Relaxed structures: amorphous SiO2/HfO2 with an oxide layer of 75% Cs and 25% Y

Each slab has the added oxide between SiO2 below and HfO2 above. Learned potentials melted, quenched and relaxed it. DFT then relaxed only its middle, for up to 12 steps.

A slab (Cs6Hf24O102Si24Y2), relaxed in r2SCAN:
158
Lattice="10.5 0 0 0 10.5 0 0 0 31" pbc="T T F"
O 4.485 0.013 5.191
O 4.401 7.62 5.254
O 4.502 2.638 5.737
O 2.312 8.982 5.831
Si 3.951 9.093 5.79
O 3.802 5.15 5.933
Si 5.057 1.201 6.188
O 6.688 1.162 6.353
Si 4.222 6.594 6.534
O 2.048 3.235 6.565
Si 3.596 3.694 6.582
O 0.42 6.954 6.968
Si 1.615 8.083 7.04
O 8.996 0.065 7.24
O 10.227 4.294 7.191
O 5.656 6.439 7.277
O 4.698 9.013 7.254
O 2.917 7.122 7.449
O 8.428 6.353 7.466
Si 7.608 0.792 7.669
O 4.47 0.941 7.705
Si 0.862 3.185 7.665
Si 9.959 5.845 7.707
O 0.477 1.61 7.848
O 0.916 9.347 7.841
Si 10.395 0.1 8.102
O 4.059 3.789 8.129
Si 6.963 6.134 8.169
Si 5.059 10.08 8.401
O 8.03 2.126 8.54
O 6.933 4.547 8.459
O 6.671 10.283 8.568
O 1.39 3.783 9.092
O 10.254 5.82 9.304
Si 7.24 3.253 9.381
O 6.92 7.082 9.467
Si 4.343 3.145 9.572
O 5.838 2.545 9.722
O 9.89 10.494 9.713
O 4.265 9.918 9.756
Si 0.951 5 10.04
O 3.375 1.97 10.065
O 2.122 6.076 10.363
O 4.283 4.425 10.548
O 8.003 3.699 10.745
Si 6.923 8.044 10.723
Si 3.608 0.52 10.793
O 8.309 8.761 10.877
O 2.06 0.088 11.069
Si 9.437 9.936 11.206
O 0.525 4.314 11.437
O 5.615 8.169 11.502
O 6.381 5.503 11.801
Si 2.442 6.66 11.841
O 2.751 8.228 11.838
O 0.166 9.144 11.926
Si 7.774 4.655 12.045
Si 4.871 4.872 11.967
O 4.422 0.557 12.135
O 9.022 5.671 12.236
Si 1.733 9.489 12.241
O 8.802 0.435 12.329
O 3.732 5.897 12.513
Si 0.042 5.203 12.745
O 1.099 6.472 12.743
O 5.024 3.566 12.914
Cs 2.026 2.328 13.171
Y 4.836 9.22 13.335
O 7.55 3.908 13.455
O 6.945 9.46 13.48
O 6.706 1.516 13.69
O 2.198 9.899 13.692
Si 7.815 0.27 13.755
Si 6.237 3.019 13.917
O 0.137 4.462 14.1
Cs 8.096 7.145 14.663
O 4.82 7.766 14.913
O 8.568 0.251 15.169
O 5.658 3.354 15.369
Cs 2.685 5.542 15.527
Cs 0.797 8.849 16.148
Cs 9.666 2.907 16.171
Cs 3.152 1.337 16.683
O 5.493 10.102 16.653
O 7.594 5.301 16.842
Hf 5.114 8.197 16.787
Hf 6.033 4.088 17.202
O 7.133 8.06 17.252
O 3.264 7.845 17.508
O 5.047 5.895 17.559
Y 7.494 10.284 17.61
O 7.32 2.78 17.898
O 9.994 7.328 18.224
Hf 8.168 6.561 18.282
O 2.127 5.388 18.39
O 4.732 3.148 18.459
O 1.036 2.713 18.559
O 0.754 9.902 18.769
O 9.284 4.729 18.927
Hf 3.706 6.408 18.889
O 9.076 1.216 18.983
O 3.464 0.6 19.294
O 6.367 0.392 19.434
O 8.424 9.115 19.442
Hf 8.443 2.993 19.541
Hf 0.771 4.575 19.564
O 4.665 8.229 19.627
Hf 0.63 1.146 19.717
Hf 4.95 1.795 19.9
O 7.051 6.375 19.864
Hf 10.348 8.437 19.873
O 0.486 6.353 20.644
Hf 3.449 9.551 20.601
O 10.151 2.951 20.779
O 4.394 5.827 20.798
Hf 7.798 0.042 20.854
O 7.107 2.408 20.905
O 9.836 0.048 21.113
O 2.011 4.129 21.131
O 1.627 8.902 21.081
Hf 5.883 7.32 21.153
O 1.79 1.204 21.451
O 4.69 3.025 21.522
O 4.464 0.429 21.681
O 7.098 8.92 21.777
O 9.776 8.103 21.942
O 4.245 8.285 22.186
Hf 3.609 4.644 22.329
Hf 0.915 2.878 22.445
Hf 0.542 6.462 22.715
Hf 6.26 2.841 22.845
O 6.843 6.607 22.795
Hf 0.42 9.84 22.758
O 7.091 0.803 22.913
O 2.546 6.174 23.058
Hf 3.45 1.083 23.293
O 0.14 4.507 23.339
O 0.098 1.339 23.435
Hf 8.312 8.126 23.374
O 2.698 3.011 23.465
O 8.12 3.214 23.631
O 5.332 4.635 23.567
O 2.164 10.138 23.596
O 1.078 8.049 23.844
Hf 3.169 8.207 23.848
O 9.254 9.805 23.991
O 5.166 1.825 24.117
O 9.376 6.548 24.08
O 4.286 9.939 24.548
Hf 6.206 10.39 24.53
Hf 8.888 1.464 24.551
Hf 5.973 6.348 24.59
O 6.771 8.418 24.7
Hf 9.012 4.59 24.765
O 4.219 7.079 25.092
O 7.358 5.349 25.564
O 7.446 0.771 25.72
O 9.61 2.935 25.67

A slab (Cs6Hf24O102Si24Y2), relaxed in r2SCAN:
158
Lattice="10.5 0 0 0 10.5 0 0 0 30" pbc="T T F"
O 0.985 2.749 5.119
O 1.237 5.369 5.246
O 4.037 5.784 5.317
O 2.121 0.061 5.493
O 10.129 0.573 5.494
O 2.299 7.861 5.471
O 9.185 4.072 5.702
Si 1.067 1.28 5.828
Si 0.334 4.105 5.816
O 6.572 4.59 5.805
Si 2.515 6.272 5.794
O 8.583 8.67 5.798
O 7.373 2.01 5.881
O 6.233 7.219 5.865
Si 5.492 5.781 6.131
Si 7.741 3.559 6.333
O 6.373 9.893 6.338
Si 1.964 9.177 6.368
Si 9.562 9.841 6.407
Si 7.108 8.425 6.497
Si 7.122 0.737 6.896
O 0.416 9.106 6.918
O 8.574 0.166 7.423
O 1.441 1.63 7.397
O 0.587 4.054 7.417
O 2.531 6.176 7.412
O 5.068 5.57 7.691
O 2.905 9.26 7.694
O 7.752 3.458 7.988
O 3.155 3.699 7.962
Si 1.657 3.068 8.134
O 7.347 8.009 8.057
O 6.284 1.317 8.153
Si 3.575 5.255 8.246
Si 6.864 2.565 9.033
Si 2.727 9.214 9.278
Si 7.939 8.138 9.514
O 9.452 8.729 9.521
O 1.305 3.026 9.691
O 5.645 3.386 9.704
O 1.527 8.197 9.747
O 3.47 5.721 9.777
O 2.354 0.175 9.895
O 4.062 8.73 10.084
O 7.732 1.963 10.281
O 8 6.724 10.338
O 6.993 9.158 10.342
Si 0.17 8.516 10.561
O 3.398 2.788 11.029
Si 4.895 3.286 11.157
Si 1.69 3.193 11.287
Si 1.856 0.2 11.445
Si 3.489 5.593 11.387
O 0.432 9.856 11.46
O 10.248 7.322 11.594
Si 3.988 8.612 11.708
O 0.11 3.578 11.769
O 4.853 4.798 11.81
Si 8.707 6.777 11.814
Si 7.354 1.825 11.856
O 2.202 4.753 11.889
Si 6.938 9.231 11.948
O 1.591 1.635 12.093
O 5.821 2.314 12.083
O 3.521 7.087 12.08
O 2.906 9.709 12.272
O 7.402 0.243 12.368
O 5.411 8.938 12.422
O 8.751 5.38 12.591
O 7.912 8.052 12.562
O 8.342 2.708 12.764
Si 9.534 3.888 12.905
Cs 9.81 0.305 14.105
O 10.072 3.899 14.388
Cs 1.282 6.691 14.39
Cs 1.758 2.303 15.884
O 8.79 8.808 15.87
Cs 6.126 9.249 16.157
Cs 8.603 5.415 16.264
O 1.08 9.836 16.304
Cs 4.784 4.317 16.575
O 3.968 0.694 17.153
O 0.476 7.109 17.228
O 4.123 7.333 17.165
Hf 10.056 8.899 17.236
Y 2.909 9.274 17.262
O 5.824 2.655 18.742
O 9.717 10.456 18.754
O 2.367 2.565 18.86
O 9.641 2.614 18.87
O 2.472 5.372 18.936
O 6.007 5.385 18.949
O 9.138 7.969 18.897
O 5.921 0.049 18.994
O 2.414 7.922 18.998
O 6.093 7.88 19.01
O 2.317 0.003 19.059
Hf 4.234 1.321 19.099
O 9.395 5.433 19.071
Hf 4.246 6.769 19.115
Y 7.695 1.436 19.164
Hf 0.765 6.583 19.213
Hf 0.736 1.447 19.446
Hf 7.654 6.684 19.561
Hf 2.496 4.007 20.489
Hf 5.884 3.973 20.461
Hf 9.472 3.982 20.512
Hf 5.948 9.273 20.54
Hf 9.405 9.262 20.55
O 4.179 2.839 20.649
O 7.684 2.944 20.648
O 0.602 8.079 20.643
Hf 2.423 9.208 20.606
O 4.21 8.122 20.667
O 4.165 0.129 20.928
O 7.782 0.12 20.925
O 0.731 2.842 20.866
O 0.726 5.351 20.936
O 4.202 5.375 20.915
O 0.63 0.123 21.016
O 7.674 5.369 21.045
O 7.706 8.09 20.978
O 9.448 9.474 22.646
O 2.436 4.223 22.654
O 5.945 4.228 22.65
O 9.443 4.227 22.657
O 2.438 9.471 22.652
O 5.947 9.475 22.65
O 5.944 1.499 22.843
O 9.442 1.502 22.844
O 2.451 6.748 22.849
O 9.453 6.749 22.849
O 5.95 6.751 22.841
O 2.441 1.495 22.852
Hf 0.69 0.381 23.135
Hf 4.194 0.384 23.138
Hf 7.695 0.383 23.131
Hf 0.7 5.632 23.143
Hf 4.2 5.635 23.136
Hf 7.7 5.634 23.137
Hf 2.442 2.967 24.238
Hf 5.945 2.968 24.232
Hf 9.442 2.967 24.237
Hf 2.451 8.217 24.238
Hf 5.953 8.217 24.233
Hf 9.453 8.22 24.233
O 0.694 4.256 24.614
O 4.192 4.258 24.604
O 7.691 4.26 24.61
O 0.694 9.506 24.607
O 4.196 9.508 24.606
O 7.704 9.508 24.601
O 0.688 1.815 24.664
O 4.196 1.819 24.663
O 7.692 1.818 24.66
O 0.705 7.064 24.67
O 4.206 7.067 24.664
O 7.699 7.067 24.662

A slab (Cs6Hf24O102Si24Y2), relaxed in r2SCAN:
158
Lattice="10.5 0 0 0 10.5 0 0 0 30" pbc="T T F"
O 5.09 1.649 5.145
O 3.092 10.142 5.128
O 2.459 2.173 5.16
O 7.808 2.2 5.41
O 2.63 7.328 5.434
Si 3.602 1.123 5.63
O 10.441 2.784 5.725
O 6.095 4.151 5.671
O 2.141 4.635 5.818
O 9.418 0.23 5.888
Si 6.279 2.517 5.862
O 0.182 6.115 5.88
Si 3.26 8.761 5.978
Si 1.507 3.139 6.057
Si 9.194 1.832 6.186
Si 1.749 6.162 6.21
O 4.846 8.746 6.201
O 8.343 5.433 6.317
O 9.32 8.074 6.445
O 6.265 6.781 6.617
Si 6.777 5.261 6.662
O 7.219 9.412 6.74
Si 9.443 6.507 6.816
Si 8.832 9.543 6.841
Si 6.088 8.315 7.107
O 3.617 1.126 7.261
O 6.202 2.205 7.461
O 2.619 8.9 7.455
O 1.699 2.822 7.652
O 8.988 1.961 7.811
O 1.749 6.509 7.818
O 6.53 4.688 8.162
Si 3.077 2.262 8.288
O 9.324 9.931 8.339
O 4.138 3.494 8.388
O 9.465 6.393 8.448
Si 5.746 3.326 8.539
Si 2.61 7.685 8.53
O 5.972 8.357 8.74
O 3.969 6.852 8.844
Si 8.965 0.918 9.021
O 7.481 0.787 9.565
O 2.705 1.393 9.622
Si 5.091 7.546 9.811
Si 9.836 5.901 9.937
O 2.137 8.218 9.937
O 9.798 1.765 10.141
O 5.977 3.071 10.097
O 0.117 4.431 10.147
O 5.832 6.293 10.513
O 0.034 7.189 10.605
O 8.443 5.718 10.715
O 5.301 0.328 10.842
O 0.83 10.094 10.878
Si 6.906 0.473 11.032
Si 1.987 0.797 10.962
Si 10.423 2.976 11.023
Si 0.984 8.448 11.049
O 4.478 8.403 11.018
Si 7.03 5.882 11.467
O 1.303 2.193 11.555
O 7.519 9.624 11.564
Si 6.017 2.996 11.747
Cs 2.898 5.07 11.661
Si 4.56 9.821 11.869
O 3.069 0.062 11.963
O 7.066 1.765 12.039
O 6.912 4.376 12.101
O 9.673 3.473 12.348
O 4.677 3.068 12.542
O 1.396 8.033 12.58
O 7.312 6.662 12.839
O 9.367 8.378 12.817
O 5.324 9.504 13.251
Hf 8.743 4.927 13.355
Hf 7.498 8.864 13.446
Si 0.086 7.734 13.602
O 10.333 6.116 13.802
O 8.384 10.314 14.484
O 8.077 3.909 14.749
Cs 1.908 0.557 14.761
O 0.336 8.479 15.019
O 7.678 7.901 15.291
Y 8.596 1.821 15.447
O 0.053 2.249 16.037
Hf 9.098 8.94 16.137
Cs 5.224 3.403 16.153
Cs 1.569 6.058 16.587
Cs 4.683 9.12 17.019
O 8.42 10.452 17.186
O 8.2 2.688 17.326
Cs 7.972 5.777 17.492
O 9.789 7.957 17.694
Hf 10.287 2.562 18.011
O 0.931 4.112 18.463
O 0.849 1.022 18.627
O 6.778 8.302 18.695
O 6.254 0.999 18.819
O 6.028 4.182 18.769
O 1.857 7.848 18.77
Hf 7.753 10.07 19.141
Hf 7.407 2.753 19.238
O 9.137 3.709 19.53
Hf 10.464 7.826 19.6
O 8.851 1.275 19.718
O 9.596 6.174 19.915
O 4.254 6.463 20.087
O 4.255 9.198 20.072
O 9.431 9.424 20.104
O 3.878 2.948 20.247
Hf 0.257 4.55 20.37
Hf 5.89 7.838 20.423
Hf 0.183 0.677 20.462
Y 4.785 1.008 20.499
Hf 5.049 4.479 20.49
Hf 2.802 7.864 20.452
O 0.904 2.593 20.943
O 1.486 6.244 20.925
O 1.45 9.527 20.916
O 6.422 2.746 20.998
O 6.603 6.071 20.995
O 6.704 9.685 20.951
O 0.064 0.902 22.59
O 5.313 0.897 22.602
O 0.059 4.398 22.59
O 5.309 4.392 22.604
O 0.061 7.899 22.592
O 5.31 7.888 22.603
O 2.593 0.897 22.786
O 7.841 0.895 22.795
O 2.589 4.401 22.788
O 7.836 4.392 22.803
O 2.591 7.899 22.788
O 7.839 7.894 22.799
Hf 1.475 2.648 23.069
Hf 6.725 2.642 23.09
Hf 1.474 6.149 23.072
Hf 6.724 6.143 23.09
Hf 1.476 9.649 23.072
Hf 6.728 9.644 23.086
Hf 4.059 0.895 24.183
Hf 9.317 0.896 24.181
Hf 4.058 4.396 24.184
Hf 9.316 4.393 24.182
Hf 4.058 7.895 24.184
Hf 9.315 7.895 24.182
O 0.112 2.648 24.547
O 0.111 6.146 24.548
O 0.11 9.651 24.547
O 2.912 2.648 24.599
O 5.354 2.642 24.562
O 8.169 2.642 24.615
O 2.912 6.149 24.603
O 5.355 6.141 24.563
O 8.17 6.146 24.612
O 2.911 9.647 24.606
O 5.354 9.645 24.553
O 8.168 9.647 24.612

A slab (Cs6Hf24O102Si24Y2), relaxed in r2SCAN:
158
Lattice="10.5 0 0 0 10.5 0 0 0 30" pbc="T T F"
O 2.104 0.169 5.248
O 1.002 2.716 5.186
O 2.278 7.878 5.207
O 9.487 4.816 5.303
O 1.642 5.239 5.314
O 3.65 2.209 5.451
O 10.461 9.365 5.51
Si 0.465 4.179 5.728
Si 2.14 1.703 5.8
Si 1.547 9.244 5.789
O 4.192 6.049 5.893
Si 2.596 6.413 5.912
O 9.032 7.354 5.893
O 7.857 9.764 5.856
O 5.622 3.816 6.05
O 6.905 5.936 5.951
O 6.033 1.217 6.222
Si 8.516 5.862 6.164
Si 9.152 8.893 6.322
Si 4.952 2.414 6.398
Si 5.515 5.344 6.565
Si 6.982 0.121 6.925
O 0.287 3.91 7.318
O 2.01 1.713 7.436
O 1.738 9.137 7.393
O 2.138 6.531 7.467
O 8.753 5.523 7.728
O 6.092 9.52 7.755
O 8.085 0.843 7.908
O 4.447 2.524 7.949
O 9.304 9.105 7.957
O 5.449 5.414 8.201
O 3.814 0.083 8.316
Si 2.284 7.912 8.29
Si 9.769 4.477 8.418
Si 3.244 1.565 8.479
O 3.886 8.082 8.538
Si 4.805 9.402 8.726
Si 8.953 10.358 8.911
O 8.737 3.314 9.07
O 10.454 5.205 9.685
O 1.505 7.895 9.659
O 10.23 0.377 9.78
Si 5.286 5.146 9.784
O 6.537 1.659 9.858
O 2.73 1.945 9.917
Si 7.545 2.961 10.123
O 3.868 4.439 10.139
O 7.903 9.904 10.057
O 5.387 9.643 10.218
O 6.556 4.245 10.291
Si 6.561 0.185 10.575
O 5.289 6.505 10.695
Si 0.17 5.269 11.325
Si 1.606 7.956 11.261
Si 0.185 0.244 11.366
Si 2.781 1.48 11.482
O 1.546 4.415 11.541
O 8.186 2.516 11.557
Si 3.135 4.266 11.588
O 0.891 9.333 11.702
O 3.527 0.186 11.81
O 1.153 1.439 11.834
O 0.611 6.802 11.771
O 3.116 7.748 11.789
Cs 8.079 7.586 11.895
Si 4.449 6.832 12.112
O 6.784 0.378 12.176
O 3.389 2.813 12.248
O 9.4 0.295 12.349
O 9.466 4.891 12.251
Si 8.119 1.255 12.597
O 3.824 5.363 12.566
O 5.418 7.352 13.231
Cs 6.651 4.411 13.657
O 8.078 1.746 14.096
Cs 4.452 9.922 14.145
Cs 0.334 3.186 14.366
O 5.522 1.86 15.465
Hf 7.423 1.729 16.068
O 8.29 3.417 16.545
O 8.088 0.025 16.664
Cs 0.319 7.333 16.723
Cs 5.665 7.367 16.672
O 3.431 0.235 17.213
Hf 4.498 1.889 17.15
O 3.295 3.441 17.223
O 6.376 1.885 18.059
Y 8.169 3.733 18.711
Y 8.179 10.469 18.829
O 9.384 1.857 18.934
O 1.758 5.535 18.933
O 6.924 5.631 18.853
O 9.545 5.562 18.934
O 6.945 8.598 18.939
O 1.778 8.685 18.925
O 4.273 5.538 19.037
O 9.555 8.634 18.961
O 4.287 8.67 19.047
O 3.91 1.858 19.224
Hf 3.032 3.893 19.155
Hf 3.06 10.334 19.159
Hf 8.179 7.088 19.528
Hf 2.925 7.1 19.59
O 1.364 0.331 20.148
O 1.365 3.383 20.171
O 6.624 0.225 20.446
O 6.648 3.498 20.406
Hf 0.013 1.865 20.539
Hf 5.5 1.873 20.542
Hf 0.296 5.309 20.484
Hf 5.674 5.346 20.519
Hf 0.317 8.904 20.491
Hf 5.669 8.854 20.553
O 1.459 7.108 20.922
O 9.486 0.024 21
O 4.167 3.727 20.959
O 9.483 3.687 21.001
O 6.777 7.082 20.986
O 4.148 10.469 20.961
O 4.261 7.103 21.076
O 9.497 7.087 21.058
O 0.127 1.855 22.663
O 5.374 1.851 22.651
O 0.131 5.353 22.67
O 5.377 5.358 22.654
O 0.128 8.848 22.663
O 5.376 8.85 22.658
O 2.848 1.844 22.851
O 8.103 1.854 22.853
O 2.853 5.347 22.86
O 8.104 5.35 22.857
O 2.851 8.844 22.858
O 8.102 8.852 22.851
Hf 3.965 0.096 23.14
Hf 9.219 0.101 23.143
Hf 3.964 3.596 23.135
Hf 3.97 7.097 23.145
Hf 9.222 7.101 23.148
Hf 9.221 3.602 23.152
Hf 1.383 1.843 24.248
Hf 6.63 1.851 24.237
Hf 6.631 5.35 24.24
Hf 1.383 8.842 24.248
Hf 6.634 8.851 24.24
Hf 1.386 5.344 24.253
O 0.092 0.1 24.614
O 5.339 0.107 24.609
O 0.091 3.595 24.627
O 5.339 3.603 24.603
O 0.091 7.103 24.625
O 5.341 7.102 24.619
O 2.534 0.093 24.673
O 7.78 0.101 24.666
O 2.535 3.59 24.67
O 7.779 3.599 24.672
O 2.535 7.092 24.675
O 7.78 7.103 24.666

A slab (Cs6Hf24O102Si24Y2), relaxed in r2SCAN:
158
Lattice="10.5 0 0 0 10.5 0 0 0 30" pbc="T T F"
O 3.56 4.599 5.133
O 1.228 3.155 5.336
O 6.222 5.467 5.387
O 5.62 2.829 5.46
O 1.014 5.761 5.486
O 0.452 0.403 5.731
O 6.392 0.08 5.844
Si 5.069 4.354 5.78
Si 2.032 4.522 5.785
O 8.871 6.285 5.801
O 6.923 8.059 5.909
O 0.21 8.219 5.991
Si 7.275 6.494 6.142
Si 0.953 1.858 6.297
Si 10.4 6.647 6.287
Si 6.131 1.59 6.411
Si 7.186 9.444 6.723
Si 10.399 9.663 6.663
O 8.786 9.761 6.834
O 2.431 1.623 6.907
O 7.603 1.926 6.971
O 10.278 2.245 7.351
O 4.848 4.446 7.386
O 2.263 4.556 7.397
O 5.017 1.381 7.565
O 8.531 4.134 7.726
O 7.056 6.276 7.734
Si 8.781 2.547 7.858
O 0.083 6.417 7.897
Si 3.51 1.493 8.099
O 0.661 9.747 8.109
O 6.623 9.384 8.258
Si 3.548 4.322 8.356
Si 7.683 5.137 8.665
O 3.064 0.186 8.908
O 3.448 2.837 9.003
O 8.629 2.166 9.405
Si 10.381 5.911 9.399
Si 1.555 10.23 9.357
O 3.65 5.361 9.605
O 6.612 4.488 9.682
O 8.812 5.653 9.691
O 0.717 4.612 9.896
O 8.299 8.309 9.895
Si 6.889 9.154 9.852
O 0.715 0.946 10.03
O 0.148 7.149 10.389
O 7.294 0.152 10.46
O 1.854 9.199 10.561
Si 7.994 1.536 10.745
O 5.742 8.585 10.719
Si 9.331 7.872 11.026
Si 3.739 5.429 11.248
Si 6.547 4.125 11.268
O 6.833 2.516 11.36
Si 0.961 4.273 11.488
Cs 4.404 0.506 11.643
Si 0.337 1.315 11.569
O 5.045 4.536 11.726
O 9.941 9.21 11.698
O 9.231 1.424 11.8
O 1.006 2.718 11.865
O 2.443 4.707 11.877
O 3.719 6.872 11.94
Si 1.044 9.217 11.983
O 7.58 4.777 12.315
O 10.264 4.902 12.331
O 8.751 7.034 12.271
O 1.119 0.263 12.565
Si 8.91 5.545 12.932
O 1.404 7.968 12.896
Si 2.998 7.623 13.267
Cs 6.206 7.755 13.47
O 3.67 9.043 13.453
O 8.897 5.572 14.498
O 2.993 6.602 14.496
Cs 9.265 9.531 15.122
Cs 6.042 4.107 15.468
Cs 3.07 0.274 15.63
O 7.269 6.902 16.205
O 0.616 6.406 16.434
Hf 2.615 6.658 16.525
O 4.139 8.122 16.545
Hf 9.09 6.077 16.594
O 3.555 4.985 16.93
O 0.632 10.296 16.874
Cs 0.762 3.221 17.057
O 8.474 4.357 17.155
O 7.246 9.539 17.203
Hf 5.969 7.982 17.27
O 8.877 6.58 18.602
O 2.69 6.753 18.625
O 5.751 6.464 18.714
Hf 0.411 10.418 18.748
O 9.079 1.109 18.809
O 2.098 1.233 18.87
Hf 3.992 5.135 18.949
O 5.826 1.004 18.951
O 5.559 8.985 18.991
O 5.492 3.785 19.134
Y 7.435 4.923 19.076
Hf 7.489 10.171 19.134
O 9.449 9.124 19.325
Y 3.811 10.289 19.428
O 1.804 9.147 19.492
O 2.791 3.911 19.766
O 0.198 3.35 20.074
Hf 5.861 2.265 20.448
Hf 9.088 7.483 20.407
Hf 9.227 2.163 20.534
Hf 1.925 2.367 20.518
O 7.635 3.378 20.508
Hf 2.292 7.506 20.471
Hf 5.665 7.629 20.547
O 7.39 8.727 20.617
O 3.941 1.345 20.949
O 4.022 6.158 20.872
O 7.427 6.228 20.943
O 0.442 6.71 20.911
O 3.949 8.72 20.912
O 0.388 0.898 20.988
O 7.426 0.901 20.974
O 2.183 2.18 22.63
O 5.686 2.184 22.627
O 9.178 2.187 22.631
O 2.199 7.429 22.623
O 5.693 7.433 22.623
O 9.185 7.434 22.629
O 2.192 4.902 22.822
O 5.692 4.905 22.825
O 9.192 4.908 22.833
O 2.188 10.154 22.819
O 5.692 10.157 22.818
O 9.19 10.156 22.821
Hf 0.439 0.77 23.112
Hf 3.94 0.771 23.107
Hf 7.44 0.776 23.11
Hf 0.444 6.018 23.112
Hf 3.943 6.02 23.109
Hf 7.44 6.024 23.115
Hf 2.19 3.434 24.215
Hf 5.689 3.434 24.215
Hf 9.187 3.435 24.219
Hf 2.194 8.682 24.208
Hf 5.693 8.685 24.207
Hf 9.191 8.687 24.213
O 0.434 2.138 24.585
O 3.939 2.14 24.582
O 7.433 2.142 24.588
O 0.444 4.58 24.645
O 3.938 4.584 24.64
O 7.438 4.585 24.645
O 0.449 7.388 24.579
O 3.947 7.391 24.581
O 7.437 7.393 24.587
O 0.442 9.829 24.638
O 3.941 9.833 24.632
O 7.443 9.836 24.635

A slab (Cs6Hf24O102Si24Y2), relaxed in r2SCAN:
158
Lattice="10.5 0 0 0 10.5 0 0 0 30" pbc="T T F"
O 8.038 7.598 5.16
O 1.297 8.131 5.245
O 9.515 9.741 5.182
O 1.598 0.231 5.409
O 1.614 5.299 5.362
O 8.597 4.931 5.545
O 6.602 9.758 5.638
O 2.584 2.646 5.659
Si 0.568 9.525 5.742
Si 8.099 9.102 5.789
O 4.185 0.449 6.12
Si 8.619 6.443 6.123
Si 1.216 6.733 6.086
Si 2.69 1.112 6.242
O 0.085 3.268 6.157
Si 1.607 3.85 6.167
O 10.165 6.702 6.525
Si 9.147 3.828 6.621
O 7.977 2.748 6.787
Si 5.559 10.349 6.778
O 2.138 6.81 7.421
O 8.351 9.051 7.401
O 0.426 9.484 7.369
O 6.371 1.012 7.525
O 7.773 6.522 7.496
O 2.039 4.202 7.685
O 2.243 1.185 7.811
O 9.152 0.88 7.987
Si 7.746 1.691 7.982
O 5.19 9.317 8.01
O 9.245 4.48 8.129
Si 9.56 9.828 8.157
Si 2.451 5.575 8.433
Si 8.066 5.465 8.677
O 4.051 5.562 8.679
O 6.657 4.666 8.756
Si 2.71 1.391 9.372
O 7.644 2.245 9.488
Si 5.39 5.308 9.595
O 9.711 9.231 9.627
Si 4.885 9.776 9.582
O 1.433 5.813 9.688
O 3.941 2.395 9.801
O 3.371 10.424 9.761
O 8.904 6.087 9.893
O 6.014 0.33 10.017
O 1.456 2.021 10.217
O 6.191 6.574 10.162
Si 10.446 5.829 10.406
Si 6.982 1.401 10.698
O 5.06 8.657 10.726
O 10.316 4.269 10.905
O 4.806 4.509 10.909
Si 9.46 8.56 11.093
Si 4.59 2.922 11.212
O 7.854 8.308 11.225
O 10.469 7.236 11.263
Si 6.313 7.722 11.341
Si 0.708 2.962 11.371
O 6.085 2.419 11.552
O 8.03 0.722 11.653
O 10.269 1.911 12.136
O 10.021 9.69 12.11
O 1.787 3.786 12.29
O 3.802 2.436 12.547
Si 9.341 0.616 12.628
Cs 3.151 6.578 12.557
O 5.978 7.244 12.788
Cs 8.151 4.964 13.242
Cs 2.245 10.019 13.277
Si 2.693 3.181 13.539
O 9.031 0.577 14.143
O 9.752 7.009 14.164
O 1.661 2.153 14.276
O 3.465 4.15 14.557
O 0.446 4.402 14.903
O 2.117 7.872 15.119
Cs 7.487 8.456 15.073
Hf 0.618 6.447 15.354
Si 0.809 2.95 15.53
Cs 7.362 2.015 15.87
O 10.156 2.289 16.417
O 2.028 2.964 16.603
Hf 3.518 4.289 16.732
O 2.234 5.836 16.734
Y 3.51 7.668 16.806
O 4.966 5.899 17.136
O 10.271 6.723 17.102
O 5.125 9.146 17.129
Cs 0.026 9.753 17.062
O 4.942 3.003 17.348
Y 0.655 2.677 18.509
Hf 0.883 6.147 18.649
O 2.196 7.815 18.565
O 1.764 0.873 18.652
O 7.274 4.234 18.657
O 2.322 4.344 18.662
O 7.284 7.801 18.655
Hf 6.118 6.037 18.834
O 6.668 0.821 18.857
Hf 5.803 9.338 18.927
Hf 5.779 2.745 19.107
O 10.167 4.606 19.251
O 4.859 7.461 19.57
O 9.262 9.773 19.726
O 9.332 2.249 19.761
O 4.985 4.658 19.809
O 10.211 7.15 19.92
O 4.133 9.84 19.898
O 4.175 2.269 20.14
Hf 8.162 0.746 20.339
Hf 2.727 0.77 20.285
Hf 8.519 4.154 20.257
Hf 3.044 8.014 20.346
Hf 8.534 7.963 20.308
Hf 3.153 4.145 20.429
O 7.44 6.019 20.667
O 2.217 6.066 20.73
O 1.747 2.623 20.833
O 7.059 2.644 20.85
O 1.805 9.529 20.913
O 6.971 9.5 20.858
O 3.06 0.814 22.48
O 8.31 0.814 22.484
O 3.058 4.314 22.482
O 8.31 4.313 22.486
O 3.06 7.814 22.479
O 8.312 7.813 22.485
O 0.532 0.814 22.673
O 5.782 0.814 22.677
O 0.53 4.315 22.677
O 5.78 4.312 22.676
O 0.531 7.814 22.676
O 5.784 7.813 22.676
Hf 1.646 2.565 22.964
Hf 6.898 2.564 22.969
Hf 1.645 6.065 22.963
Hf 6.897 6.062 22.967
Hf 1.647 9.564 22.961
Hf 6.898 9.563 22.966
Hf 4.31 0.812 24.066
Hf 9.563 0.812 24.067
Hf 4.309 4.311 24.067
Hf 9.56 4.313 24.07
Hf 4.311 7.812 24.064
Hf 9.561 7.813 24.069
O 3.015 2.565 24.439
O 8.267 2.566 24.444
O 3.014 6.068 24.437
O 8.265 6.065 24.443
O 3.016 9.567 24.436
O 8.266 9.566 24.442
O 0.208 2.562 24.49
O 5.457 2.563 24.494
O 0.207 6.064 24.491
O 5.455 6.061 24.489
O 0.209 9.564 24.489
O 5.457 9.562 24.489
